Relaxed point defects in GeMg2O4 (Fd-3m)

Each is one defect in a periodic cell, named by the atoms that it adds and removes. Nearby atoms may have rearranged, and its site needn't be the most stable one. Unless it was free, the lattice is the bulk crystal's, which may come from another functional.

One O vacancy (Ge12Mg24O47, charge +2), loosely relaxed in r2SCAN:
83
Lattice="-8.2476 -4.1238 4.1238 -4.1238 4.1238 8.2476 -4.1238 8.2476 -4.1238" pbc="T T T"
O -6.189 6.175 -2.052
Mg -4.136 6.132 -2.016
Mg -6.25 8.225 -2.016
O -4.12 2.049 0.036
Mg -2.12 2.109 -0.009
O -10.307 4.077 -0.048
Mg -8.237 4.132 0.013
O -6.19 4.147 0.028
Mg -6.166 6.179 0.005
O -4.114 6.204 0.001
O -6.181 8.234 0.012
O -8.281 6.184 0.086
Ge -11.805 4.689 0.565
Ge -7.208 1.032 1.031
Ge -7.22 9.273 1.029
O -10.332 2.079 2.041
Mg -10.3 0.015 2.072
O -8.248 0.006 2.074
O -4.144 -0.012 2.084
O -2.054 2.031 2.055
O -6.182 2.072 2.07
Mg -4.122 2.056 2.084
O -12.42 4.077 2.066
Mg -6.163 4.118 2.064
O -4.115 4.106 2.069
O -8.281 4.208 2.06
Mg -8.038 6.227 2.107
O -6.106 6.179 2.056
O -8.278 8.239 2.092
Ge -5.176 -1.055 3.12
Ge -9.299 3.125 3.073
Ge -5.104 7.226 3.103
O -8.294 -2.057 4.078
O -10.299 0.006 4.125
Mg -8.252 0.019 4.12
O -8.264 2.08 4.108
Mg -6.215 2.073 4.081
O -4.149 2.069 4.148
Mg -12.359 4.132 4.138
O -6.175 4.135 4.121
Mg -4.11 4.129 4.111
O -10.312 4.208 4.092
O -12.286 6.184 4.09
O -8.273 6.209 4.1
O -10.281 8.239 4.095
O -6.182 8.238 4.127
Mg -8.225 8.257 4.147
O -8.245 10.384 4.128
O -6.202 -0.038 4.193
Mg -10.266 6.227 4.335
Ge -11.341 1.033 5.165
Ge -7.221 5.161 5.151
Ge -11.344 9.273 5.152
O -6.247 2.099 6.125
Mg -14.389 8.225 6.123
O -8.178 -0.039 6.17
Mg -6.166 0.166 6.207
O -10.302 2.072 6.19
Mg -8.291 2.074 6.156
O -12.344 4.147 6.184
Mg -10.309 4.118 6.208
O -8.251 4.135 6.197
O -14.424 6.175 6.183
Mg -12.368 6.179 6.207
O -6.19 6.199 6.182
O -12.36 8.233 6.192
O -8.245 8.238 6.19
O -4.101 4.149 6.256
O -10.317 6.179 6.267
Ge -9.253 -1.054 7.196
Ge -5.216 3.067 7.156
Ge -9.27 7.227 7.268
O -10.289 -0.012 8.228
O -8.223 2.069 8.223
Mg -14.388 6.133 8.236
O -12.336 2.049 8.252
Mg -10.289 2.056 8.25
O -10.303 4.106 8.257
Mg -8.261 4.129 8.262
O -6.115 4.149 8.272
O -12.372 6.204 8.258
O -10.317 2.031 10.318
Mg -12.381 2.108 10.253

One Ge vacancy (Ge11Mg24O48, charge -4), relaxed in r2SCAN:
83
Lattice="-8.2476 -4.1238 4.1238 -4.1238 4.1238 8.2476 -4.1238 8.2476 -4.1238" pbc="T T T"
O -6.182 6.186 -2.075
Mg -4.126 6.176 -2.055
Mg -6.04 8.281 -2.099
O -4.107 2.049 0.004
Mg -2.017 2.09 -0.027
Mg -8.23 4.122 -0.021
O -6.173 4.119 -0.004
O -8.179 6.184 -0.045
Mg -6.185 6.184 -0.003
O -4.192 6.184 0.038
O -6.198 8.249 -0.003
O -10.192 4.013 0.082
Ge -7.205 1.057 1.008
Ge -7.238 9.283 1.026
O -8.333 4.231 1.942
O -8.251 0.022 1.967
O -4.086 -0.007 2.037
O -6.142 2.069 2.034
O -10.416 2.164 1.952
Mg -8.245 6.192 2.049
Mg -10.353 8.102 2.015
Mg -10.266 0.142 2.102
Mg -4.123 2.06 2.059
O -2.104 2.051 2.084
Ge -10.309 4.122 2.058
Mg -6.33 4.087 2.093
O -4.161 4.127 2.081
O -6.189 6.182 2.068
O -8.243 8.234 2.065
O -12.285 4.013 2.176
O -10.203 6.08 2.165
Ge -5.134 -1.06 3.078
Ge -5.153 7.208 3.111
O -8.416 -1.865 3.952
O -10.426 4.231 4.034
O -10.401 0.022 4.117
Mg -8.247 -0.002 4.121
O -6.094 -0.025 4.124
Mg -6.231 2.03 4.145
O -4.141 2.071 4.113
Mg -12.389 4.122 4.138
O -6.169 4.116 4.109
Mg -4.132 4.122 4.129
Mg -10.319 6.192 4.123
O -8.245 6.219 4.123
O -10.303 8.234 4.125
Mg -8.247 8.246 4.121
O -6.192 8.258 4.116
O -8.25 10.273 4.118
O -12.412 6.184 4.189
O -8.079 1.862 4.289
Ge -7.249 5.129 5.12
Ge -11.342 9.283 5.13
Ge -11.361 1.057 5.163
Mg -10.275 4.087 6.038
Mg -8.223 2.03 6.137
O -6.245 6.207 6.123
O -6.126 2.038 6.242
O -10.334 2.069 6.226
O -12.372 4.119 6.195
O -8.259 4.116 6.199
O -4.112 4.128 6.166
O -14.443 6.186 6.186
Mg -12.371 6.184 6.183
O -10.3 6.182 6.179
O -12.371 8.249 6.171
O -8.252 8.258 6.176
O -8.243 -0.025 6.274
Mg -14.467 8.281 6.327
Ge -9.29 -1.06 7.234
Ge -5.122 3.116 7.246
Ge -9.257 7.208 7.215
Mg -10.309 2.06 8.245
O -8.255 2.071 8.228
O -10.287 4.127 8.208
Mg -8.239 4.122 8.236
Mg -14.423 6.176 8.242
O -12.33 6.184 8.176
O -10.332 -0.007 8.281
O -12.364 2.049 8.261
O -6.202 4.128 8.256
O -10.284 2.051 10.263
Mg -12.395 2.09 10.351

One interstitial O atom (Ge12Mg24O49, charge -2), loosely relaxed in r2SCAN:
85
Lattice="-8.2476 -4.1238 4.1238 -4.1238 4.1238 8.2476 -4.1238 8.2476 -4.1238" pbc="T T T"
O -6.168 6.17 -2.062
Mg -4.126 6.211 -2.062
Mg -2.103 2.017 -0.02
O -4.13 2.05 0.004
O -10.314 4.114 -0.012
Mg -8.257 4.128 -0.008
O -6.185 4.117 0.021
O -8.22 6.101 0.01
Mg -6.204 6.199 0.003
O -4.137 6.215 -0.019
O -6.124 8.232 -0.018
Ge -7.227 1.023 1.044
Ge -11.355 5.171 1.007
Ge -7.303 9.247 0.965
O -4.09 -0.025 1.945
O -8.338 0.027 2.016
O -2.038 2.062 2.023
Mg -2.069 -0.012 2.055
O -6.158 2.039 2.078
O -10.324 2.068 2.058
Mg -4.068 2.055 2.118
O -12.368 4.122 2.066
O -8.229 4.119 2.067
Mg -6.18 4.091 2.078
O -4.136 4.153 2.051
O -6.143 6.148 2.078
O -10.281 6.166 2.056
Mg -8.199 6.193 2.082
O -8.052 8.18 2.323
Ge -9.279 3.098 3.096
Ge -5.168 7.249 3.105
Ge -5.134 -0.943 3.184
O -6.664 -0.338 3.953
O -8.38 -2.159 4.129
O -10.389 -0.012 4.1
Mg -6.043 1.919 4.105
O -8.248 2.061 4.126
O -3.829 2.419 4.084
Mg -12.385 4.146 4.114
O -10.322 4.139 4.127
O -6.172 4.101 4.127
Mg -4.116 4.261 4.122
O -12.365 6.19 4.122
Mg -10.323 6.211 4.096
O -10.307 8.246 4.096
Mg -8.437 0.016 4.162
O -8.26 6.158 4.155
Mg -8.264 8.244 4.193
O -6.167 8.263 4.18
O -8.241 10.326 4.152
O -4.693 0.384 4.347
Ge -11.34 9.279 5.135
Ge -11.368 1.063 5.153
Ge -7.205 5.128 5.161
Mg -6.04 -0.045 5.987
O -6.134 2.037 6.144
O -8.246 -0.001 6.18
Mg -8.193 2.038 6.178
O -10.295 2.079 6.17
O -12.359 4.133 6.182
Mg -10.306 4.128 6.174
O -8.252 4.098 6.193
O -4.109 4.183 6.199
O -14.432 6.173 6.18
Mg -12.4 6.183 6.173
O -10.319 6.183 6.171
O -6.182 6.186 6.188
O -12.352 8.224 6.179
Mg -6.211 8.241 6.176
O -8.255 8.26 6.202
Ge -9.293 -1.016 7.22
Ge -5.125 3.097 7.195
Ge -9.29 7.209 7.226
O -10.229 0.11 8.239
O -8.218 2.072 8.201
O -10.312 4.141 8.224
Mg -8.248 4.112 8.239
O -6.203 4.091 8.224
Mg -14.445 6.181 8.214
O -12.366 6.201 8.243
O -12.342 2.121 8.268
Mg -10.263 2.101 8.271
Mg -10.3 -0.006 10.278
O -10.236 2.048 10.284
Mg -12.28 2.122 10.373

One interstitial Mg atom (Ge12Mg25O48, charge +2), loosely relaxed in r2SCAN:
85
Lattice="-8.2476 -4.1238 4.1238 -4.1238 4.1238 8.2476 -4.1238 8.2476 -4.1238" pbc="T T T"
Mg -2.063 4.128 -2.064
Mg -4.11 6.196 -2.059
O -6.167 6.232 -2.045
O -8.321 6.255 -0.074
O -4.12 2.04 0.002
Mg -2.068 2.058 -0.018
Mg -8.232 4.134 0.016
O -6.183 4.133 0.007
O -10.281 4.191 0.004
Mg -6.131 6.145 -0.007
O -4.129 6.215 -0.007
O -6.238 8.328 0.07
Ge -11.338 5.186 1.046
Ge -7.197 1.027 1.05
Ge -6.971 9.51 1.275
Mg -2.003 0.003 1.999
O -2.083 2.022 2.041
Mg -4.121 2.113 2.002
O -6.227 6.199 2.021
O -8.175 8.327 2.01
O -4.197 -0.076 2.112
O -8.235 -0.031 2.066
O -10.312 2.063 2.093
O -6.147 2.056 2.101
O -12.361 4.139 2.078
O -8.24 4.133 2.064
Mg -6.186 4.13 2.061
O -4.133 4.123 2.057
Mg -8.254 6.145 2.117
O -10.293 6.232 2.081
Ge -5.4 -1.26 2.847
Ge -9.275 3.103 3.114
Ge -5.177 7.228 3.071
O -8.24 -2.058 4.09
O -6.136 -0.077 4.051
O -10.319 -0.02 4.111
Mg -8.275 -0.007 4.11
Mg -4.127 0.006 4.122
O -8.245 2.04 4.128
Mg -6.245 2.114 4.128
Mg -12.346 4.137 4.133
O -6.19 4.123 4.114
Mg -4.141 4.12 4.106
O -10.303 4.151 4.134
Mg -10.306 6.196 4.139
O -8.255 6.215 4.118
O -10.294 8.263 4.134
Mg -8.238 8.262 4.147
O -6.193 8.287 4.107
O -8.216 10.313 4.111
O -4.049 2.001 4.198
O -12.385 6.189 4.155
Ge -11.347 1.029 5.13
Ge -7.241 5.153 5.148
Ge -11.326 9.311 5.157
O -8.262 -0.009 6.166
Mg -6.251 0.002 6.246
O -6.207 2.021 6.165
O -10.311 2.071 6.152
Mg -8.266 2.058 6.179
Mg -10.311 4.129 6.185
O -8.261 4.104 6.176
O -4.132 4.065 6.155
O -12.389 4.163 6.178
Mg -12.254 6.242 6.244
O -10.279 6.186 6.184
O -6.22 6.194 6.185
O -12.368 8.315 6.214
O -8.238 8.275 6.192
O -14.229 6.339 6.39
Ge -9.286 -1.056 7.198
Ge -5.173 3.068 7.21
Ge -9.257 7.227 7.221
Mg -10.372 2.013 8.127
O -10.341 -0.059 8.24
O -12.415 2.038 8.204
Mg -8.261 4.117 8.221
O -6.206 4.115 8.234
O -8.282 2.066 8.256
O -10.306 4.093 8.261
O -12.33 6.217 8.289
Mg -14.375 6.241 8.365
O -10.517 1.917 10.102
Mg -12.493 2.013 10.247
Mg -10.312 0.004 10.308

One interstitial Mg atom (Ge12Mg25O48, charge +1, atomic moments summing to 0.7 μB), loosely relaxed in r2SCAN:
85
Lattice="-8.2476 -4.1238 4.1238 -4.1238 4.1238 8.2476 -4.1238 8.2476 -4.1238" pbc="T T T"
Mg -2.064 4.128 -2.063
O -6.159 6.228 -2.051
Mg -4.112 6.2 -2.06
O -4.118 2.044 0
Mg -2.067 2.055 -0.015
Mg -8.231 4.149 0.017
O -6.178 4.135 0.007
O -10.279 4.191 0.009
O -8.28 6.246 -0.032
Mg -6.14 6.156 -0.007
O -4.128 6.211 -0.009
O -6.228 8.303 0.041
Ge -11.339 5.191 1.043
Ge -7.193 1.02 1.055
Ge -6.966 9.532 1.281
Mg -2.013 0.003 2.01
O -2.076 2.027 2.032
Mg -4.12 2.1 2.013
O -6.221 6.194 2.027
O -8.206 8.303 2.019
O -8.243 -0.032 2.066
O -4.167 -0.047 2.101
O -10.314 2.062 2.097
O -6.154 2.062 2.094
O -12.364 4.139 2.077
O -8.241 4.135 2.069
Mg -6.187 4.128 2.06
O -4.134 4.12 2.051
O -10.299 6.228 2.088
Mg -8.254 6.156 2.107
Ge -5.407 -1.279 2.84
Ge -9.276 3.106 3.116
Ge -5.181 7.235 3.067
O -8.248 -2.057 4.085
O -10.313 -0.02 4.107
Mg -8.26 -0.009 4.112
O -6.146 -0.047 4.08
Mg -4.127 0.005 4.122
O -8.247 2.044 4.13
Mg -6.235 2.1 4.128
Mg -12.362 4.14 4.132
O -6.196 4.12 4.114
Mg -4.143 4.107 4.104
O -10.309 4.151 4.137
Mg -10.308 6.2 4.135
O -8.257 6.211 4.12
O -10.295 8.262 4.132
Mg -8.239 8.264 4.133
O -6.193 8.287 4.116
O -8.212 10.312 4.12
O -4.092 2.009 4.155
O -12.375 6.188 4.16
Ge -11.346 1.025 5.128
Ge -7.243 5.149 5.149
Ge -11.329 9.315 5.156
O -10.309 2.069 6.147
O -8.259 -0.008 6.167
Mg -6.238 0.003 6.234
O -6.215 2.027 6.172
Mg -8.262 2.055 6.181
Mg -10.311 4.128 6.184
O -8.264 4.104 6.182
O -4.136 4.064 6.153
O -12.38 4.163 6.179
Mg -12.249 6.245 6.25
O -10.275 6.186 6.182
O -6.224 6.193 6.187
O -12.363 8.315 6.216
O -8.234 8.275 6.186
O -14.196 6.361 6.423
Ge -9.283 -1.06 7.201
Ge -5.171 3.064 7.212
Ge -9.256 7.23 7.219
Mg -10.377 2.01 8.122
O -10.343 -0.06 8.235
O -12.426 2.036 8.193
O -8.287 2.067 8.248
Mg -8.259 4.115 8.235
O -6.204 4.116 8.237
O -10.306 4.092 8.252
O -12.32 6.219 8.299
Mg -14.369 6.245 8.37
O -10.551 1.894 10.069
Mg -12.497 2.01 10.243
Mg -10.312 0.004 10.308

One interstitial Ge atom (Ge13Mg24O48, charge +4), loosely relaxed in r2SCAN:
85
Lattice="-8.2476 -4.1238 4.1238 -4.1238 4.1238 8.2476 -4.1238 8.2476 -4.1238" pbc="T T T"
O -6.185 6.222 -2.104
Mg -4.141 6.172 -2.078
Mg -2.083 4.143 -2.042
Mg -6.158 6.143 -0.093
O -6.107 8.194 -0.051
O -4.13 2.035 -0.034
Mg -2.089 2.085 0.001
O -10.299 4.141 -0.019
Mg -8.25 4.12 0.008
O -6.203 4.143 -0.034
O -4.134 6.216 -0.038
O -8.21 6.192 0.058
Ge -7.242 1.023 0.982
Ge -11.346 5.153 1.003
Ge -6.178 8.665 1.619
Mg -2.082 0.016 2.043
O -10.346 2.057 2.041
O -6.223 2.098 1.975
Mg -4.183 2.097 1.961
O -12.393 4.105 1.983
Mg -6.162 4.185 1.962
O -6.202 6.313 2.046
O -8.245 0.012 2.081
O -4.142 0.008 2.059
O -2.149 2.028 2.054
O -8.238 4.098 2.071
O -4.166 4.175 2.055
Mg -8.293 6.093 2.098
O -10.314 6.155 2.093
O -7.981 8.259 2.055
Ge -5.072 -1.123 3.041
Ge -9.346 3.103 3.067
Ge -5.121 7.035 3.29
O -4.356 2.23 3.934
Mg -6.52 2.385 3.855
Mg -12.284 4.108 3.96
O -6.201 8.243 4.05
O -8.236 -1.998 4.143
O -10.363 -0.001 4.105
Mg -8.374 0.028 4.119
O -8.356 2.045 4.144
O -10.323 4.14 4.141
Mg -4.138 4.16 4.117
O -6.205 4.281 4.06
O -12.39 6.171 4.127
O -8.277 6.228 4.112
O -10.327 8.224 4.131
O -8.225 10.259 4.108
Mg -10.295 6.15 4.171
Mg -8.3 8.232 4.208
O -5.997 0.035 4.289
Ge -11.369 1.055 5.132
Ge -4.736 1.075 5.103
Ge -11.351 9.308 5.144
Ge -7.248 5.215 5.18
O -6.002 1.915 6.121
O -8.468 0.018 6.173
O -10.406 2.124 6.205
Mg -8.396 2.056 6.161
O -12.633 4.121 6.189
Mg -10.293 4.138 6.182
O -8.221 4.082 6.16
O -4.128 4.108 6.189
O -14.353 6.209 6.24
O -10.307 6.164 6.179
O -6.171 6.23 6.177
Mg -12.275 6.342 6.194
O -12.388 8.319 6.197
O -8.254 8.257 6.182
Mg -6.64 -0.233 6.395
Ge -9.277 7.219 7.212
Ge -9.417 -1.088 7.259
Ge -5.093 3.15 7.309
O -8.23 2.07 8.18
O -10.344 4.096 8.203
Mg -8.269 4.126 8.221
O -6.214 4.135 8.23
O -12.389 6.194 8.21
O -10.367 -0.008 8.295
Mg -10.272 2.041 8.262
Mg -14.409 6.237 8.293
O -12.28 2.006 8.376
Mg -10.318 -0.007 10.31
O -10.32 2.058 10.33
Mg -12.361 2.066 10.381

One interstitial Ge atom (Ge13Mg24O48, charge +2), loosely relaxed in r2SCAN:
85
Lattice="-8.2476 -4.1238 4.1238 -4.1238 4.1238 8.2476 -4.1238 8.2476 -4.1238" pbc="T T T"
Mg -2.082 4.129 -2.051
O -6.173 6.206 -2.103
Mg -4.147 6.153 -2.098
O -5.929 8.102 -0.233
Mg -6.159 6.148 -0.051
O -4.123 2.039 -0.011
Mg -2.077 2.076 -0.012
Mg -8.268 4.148 0.031
O -6.21 4.128 -0.013
O -10.293 4.154 -0.017
O -8.226 6.214 0.044
O -4.104 6.162 -0.046
Ge -7.238 1.021 1.012
Ge -11.37 5.14 0.983
Ge -6.172 9.1 1.2
O -12.384 4.06 1.944
O -4.108 0.009 2.03
Mg -2.046 -0.012 1.974
O -2.113 2.045 2.042
O -6.221 2.082 2.007
Mg -4.17 2.085 2.007
Mg -6.19 4.153 2.018
O -4.159 4.151 2.042
O -6.268 6.208 2.034
O -8.249 0.008 2.094
O -10.334 2.052 2.058
O -8.257 4.102 2.072
O -10.425 6.091 2.137
Mg -8.336 6.098 2.124
O -8.658 7.981 2.331
Mg -10.582 8.056 2.254
Ge -5.09 -1.059 3.056
Ge -9.305 3.077 3.083
Ge -5.266 7.151 3.162
O -4.39 2.242 3.948
Mg -12.228 4.036 3.927
Mg -6.38 2.234 3.969
O -8.245 -2.009 4.105
O -10.316 -0.014 4.116
Mg -8.306 0.009 4.125
O -8.298 2.035 4.149
O -6.231 4.205 4.095
Mg -4.171 4.178 4.101
O -6.261 8.263 4.129
O -8.223 10.269 4.088
O -5.95 0.094 4.233
O -10.301 4.113 4.158
O -12.51 6.128 4.182
Mg -10.317 6.144 4.174
O -8.305 6.162 4.181
O -10.432 8.179 4.215
Mg -8.34 8.201 4.213
Ge -11.352 1.026 5.137
Ge -4.389 0.978 5.205
Ge -7.246 5.169 5.196
Ge -11.379 9.329 5.167
O -5.944 1.955 6.086
O -12.722 4.208 6.098
O -8.355 0.011 6.18
O -10.37 2.105 6.188
Mg -8.332 2.05 6.175
Mg -10.3 4.123 6.183
O -8.235 4.063 6.197
O -4.102 4.157 6.171
O -10.298 6.147 6.201
O -6.184 6.208 6.195
O -8.257 8.246 6.2
O -12.391 8.363 6.247
O -14.18 6.412 6.325
Mg -12.228 6.38 6.269
Ge -9.38 -1.04 7.226
Ge -5.09 3.135 7.239
Ge -9.278 7.216 7.234
Mg -10.329 2.075 8.233
O -8.262 2.082 8.195
O -10.35 4.112 8.199
Mg -8.271 4.127 8.227
O -6.201 4.128 8.194
O -10.361 0.027 8.261
O -12.382 2.087 8.259
Mg -14.41 6.221 8.283
O -12.371 6.205 8.262
Mg -10.295 0.084 10.321
Mg -12.388 2.088 10.315
O -10.331 2.118 10.303

One interstitial Ge atom (Ge13Mg24O48, charge +3, atomic moments summing to 0.8 μB), loosely relaxed in r2SCAN:
85
Lattice="-8.2476 -4.1238 4.1238 -4.1238 4.1238 8.2476 -4.1238 8.2476 -4.1238" pbc="T T T"
Mg -4.166 6.136 -2.097
O -6.191 6.187 -2.098
Mg -2.08 4.126 -2.042
O -6.029 8.059 -0.213
O -4.121 2.03 -0.026
Mg -2.076 2.067 -0.024
O -10.308 4.149 0.004
Mg -8.286 4.143 0.05
O -6.226 4.1 -0.015
Mg -6.185 6.107 -0.045
O -4.135 6.135 -0.045
O -8.247 6.193 0.045
Ge -7.235 1.016 1.026
Ge -11.37 5.146 1.008
Ge -5.936 9.263 1.044
O -4.112 0.009 2.026
Mg -2.06 -0.029 1.962
O -2.125 2.035 2.031
O -6.212 2.079 2.016
Mg -4.177 2.082 1.974
O -12.397 4.07 1.973
Mg -6.187 4.149 2.017
O -4.156 4.137 2.043
O -6.253 6.192 2.03
O -8.243 0.012 2.11
O -10.353 2.051 2.087
O -8.256 4.099 2.084
Mg -8.307 6.097 2.118
O -10.413 6.109 2.164
Mg -10.542 8.063 2.246
O -8.505 8.034 2.277
Ge -5.083 -1.068 3.047
Ge -9.302 3.073 3.09
Ge -5.282 7.178 3.142
O -4.324 2.256 3.935
Mg -12.214 3.954 3.928
Mg -6.393 2.249 3.96
O -8.238 -2.009 4.12
O -10.317 -0.022 4.128
Mg -8.312 0.007 4.128
O -6.22 4.198 4.095
Mg -4.181 4.22 4.093
O -6.251 8.271 4.145
O -8.242 10.27 4.105
O -5.923 0.107 4.241
O -8.299 2.03 4.158
O -10.304 4.115 4.161
O -12.71 6.082 4.231
Mg -10.265 6.126 4.191
O -8.28 6.175 4.164
O -10.422 8.153 4.197
Mg -8.31 8.208 4.212
Ge -11.36 1.018 5.137
Ge -4.433 1.019 5.166
Ge -7.231 5.173 5.191
Ge -11.382 9.305 5.158
O -5.918 1.949 6.073
O -12.705 4.24 6.069
O -8.333 0.002 6.19
Mg -8.337 2.05 6.174
O -10.374 2.101 6.182
Mg -10.278 4.123 6.183
O -8.226 4.063 6.185
O -4.106 4.165 6.164
O -10.3 6.144 6.193
O -6.177 6.207 6.194
O -8.258 8.24 6.197
O -12.404 8.335 6.236
O -14.278 6.394 6.374
Mg -12.209 6.38 6.353
Ge -9.439 -0.992 7.179
Ge -5.077 3.146 7.244
Ge -9.275 7.211 7.231
O -12.389 2.121 8.241
Mg -10.339 2.095 8.232
O -8.258 2.067 8.19
O -10.349 4.124 8.197
Mg -8.267 4.119 8.22
O -6.202 4.123 8.191
O -10.377 0.045 8.263
Mg -14.431 6.213 8.327
O -12.392 6.202 8.295
Mg -10.309 0.098 10.337
Mg -12.389 2.1 10.312
O -10.334 2.121 10.301

One interstitial Ge atom (Ge13Mg24O48, charge +1, atomic moments summing to 0.8 μB), loosely relaxed in r2SCAN:
85
Lattice="-8.2476 -4.1238 4.1238 -4.1238 4.1238 8.2476 -4.1238 8.2476 -4.1238" pbc="T T T"
O -6.178 6.217 -2.081
Mg -4.138 6.172 -2.089
Mg -2.072 4.134 -2.047
O -5.928 8.159 -0.176
O -4.117 2.046 -0.008
Mg -2.071 2.077 0.002
O -10.302 4.134 -0.032
Mg -8.262 4.135 0.011
O -6.204 4.144 -0.025
O -8.228 6.215 0.035
Mg -6.141 6.173 -0.04
O -4.084 6.181 -0.046
Ge -7.24 1.016 0.991
Ge -11.372 5.122 0.983
Ge -6.393 8.905 1.387
O -4.115 0.015 2.049
Mg -2.048 0.004 2.025
O -10.33 2.058 2.037
O -6.237 2.096 1.977
Mg -4.174 2.098 2.006
O -12.385 4.069 1.977
Mg -6.179 4.159 2.001
O -4.148 4.16 2.021
O -6.233 6.171 2.031
O -8.237 0.007 2.094
O -2.116 2.046 2.051
O -8.252 4.104 2.054
O -10.401 6.075 2.107
Mg -8.32 6.11 2.12
Mg -10.623 8.03 2.289
O -8.726 7.981 2.339
Ge -5.108 -1.066 3.052
Ge -9.314 3.091 3.067
Ge -5.211 7.231 3.085
Mg -6.432 2.273 3.93
O -4.481 2.294 3.91
Mg -12.244 4.093 4.006
O -8.245 -2.022 4.1
O -10.307 -0.013 4.109
Mg -8.293 0.004 4.128
O -8.322 2.037 4.139
O -10.282 4.123 4.148
O -6.255 4.224 4.087
Mg -4.189 4.201 4.082
O -12.377 6.187 4.126
O -8.229 10.279 4.085
O -6.009 0.091 4.21
Mg -10.3 6.153 4.173
O -8.298 6.178 4.181
O -10.407 8.209 4.239
Mg -8.325 8.212 4.205
O -6.226 8.257 4.172
Ge -11.332 1.039 5.134
Ge -4.493 0.999 5.156
Ge -7.247 5.186 5.199
Ge -11.382 9.325 5.193
O -6.017 1.97 6.086
O -12.382 4.158 6.149
O -8.374 0.007 6.179
Mg -8.307 2.049 6.181
O -10.327 2.082 6.191
Mg -10.308 4.114 6.194
O -8.229 4.07 6.205
O -4.124 4.148 6.164
O -10.281 6.158 6.204
O -6.186 6.206 6.214
Mg -12.252 6.3 6.213
O -12.399 8.328 6.24
O -8.246 8.26 6.202
O -14.196 6.352 6.258
Ge -5.112 3.129 7.234
Ge -9.272 7.225 7.229
Ge -9.371 -1.064 7.255
O -12.394 2.101 8.245
Mg -10.335 2.067 8.228
O -8.259 2.08 8.213
O -10.313 4.103 8.229
Mg -8.264 4.127 8.239
O -6.2 4.124 8.218
O -12.373 6.199 8.239
O -10.372 0.02 8.258
Mg -14.406 6.206 8.251
Mg -10.309 0.032 10.301
Mg -12.394 2.086 10.297
O -10.333 2.09 10.303

O in place of one Mg atom (Ge12Mg23O49, charge +2), loosely relaxed in r2SCAN:
84
Lattice="-8.2476 -4.1238 4.1238 -4.1238 4.1238 8.2476 -4.1238 8.2476 -4.1238" pbc="T T T"
O -6.171 6.163 -2.07
Mg -4.134 6.227 -2.145
O -4.14 6.128 -0.084
O -4.126 2.04 -0.001
Mg -2.039 2.077 0.027
O -10.335 4.108 -0.004
Mg -8.312 4.126 0.025
O -6.219 4.114 -0.011
O -8.24 6.178 -0.01
Mg -6.197 6.193 -0.021
O -6.171 8.236 -0.037
Ge -7.222 1.019 1.034
Ge -11.331 5.176 1.034
Ge -7.203 9.295 0.982
Mg -10.199 0.039 2.034
Mg -2.065 0.013 2.048
O -10.329 2.051 2.03
O -6.187 2.083 2.042
O -2.08 2.073 2.048
O -4.151 4.122 2.045
Mg -8.245 6.268 2.014
O -8.222 8.256 1.981
O -8.213 -0.017 2.089
O -4.119 0.009 2.059
Mg -4.126 2.062 2.073
O -12.382 4.136 2.051
Mg -6.204 4.131 2.065
O -8.254 4.188 2.095
O -10.282 6.217 2.072
O -6.212 6.172 2.063
Mg -10.225 8.308 2.086
Ge -5.102 7.169 3.05
Ge -5.157 -1.021 3.094
Ge -9.287 3.089 3.078
O -8.242 -2.039 4.125
O -10.321 -0.008 4.079
Mg -8.223 -0.001 4.138
O -6.178 0.012 4.139
Mg -6.187 2.048 4.108
O -8.25 2.061 4.118
O -4.136 2.088 4.096
Mg -12.377 4.099 4.089
O -6.192 4.137 4.12
Mg -4.098 4.118 4.107
O -10.302 4.154 4.108
O -12.408 6.165 4.126
Mg -10.422 6.199 4.075
O -10.476 8.228 4.108
O -6.032 8.252 4.132
O -8.282 10.347 4.115
O -8.272 6.296 4.328
O -8.265 7.725 4.647
Ge -11.352 1.017 5.133
Ge -11.423 9.307 5.198
Ge -7.079 5.052 5.322
O -12.363 4.098 6.127
O -10.371 6.142 6.137
O -8.243 8.04 6.072
O -8.222 -0.001 6.198
Mg -8.262 2.042 6.184
O -10.316 2.053 6.166
O -6.217 2.093 6.161
Mg -10.334 4.085 6.152
O -8.27 4.121 6.208
O -4.15 4.152 6.16
O -14.444 6.199 6.169
Mg -12.431 6.163 6.173
O -6.146 6.232 6.219
O -12.407 8.229 6.223
Ge -9.295 -1.026 7.215
Ge -5.173 3.111 7.205
Ge -9.442 7.048 7.313
Mg -10.317 2.061 8.239
O -8.284 2.082 8.243
O -10.316 4.137 8.214
O -6.22 4.158 8.228
Mg -14.522 6.146 8.188
O -12.397 6.173 8.244
O -10.311 0.014 8.251
O -12.349 2.033 8.25
Mg -8.264 4.1 8.28
Mg -10.33 0.002 10.31
Mg -12.325 2.066 10.323
O -10.299 2.06 10.299
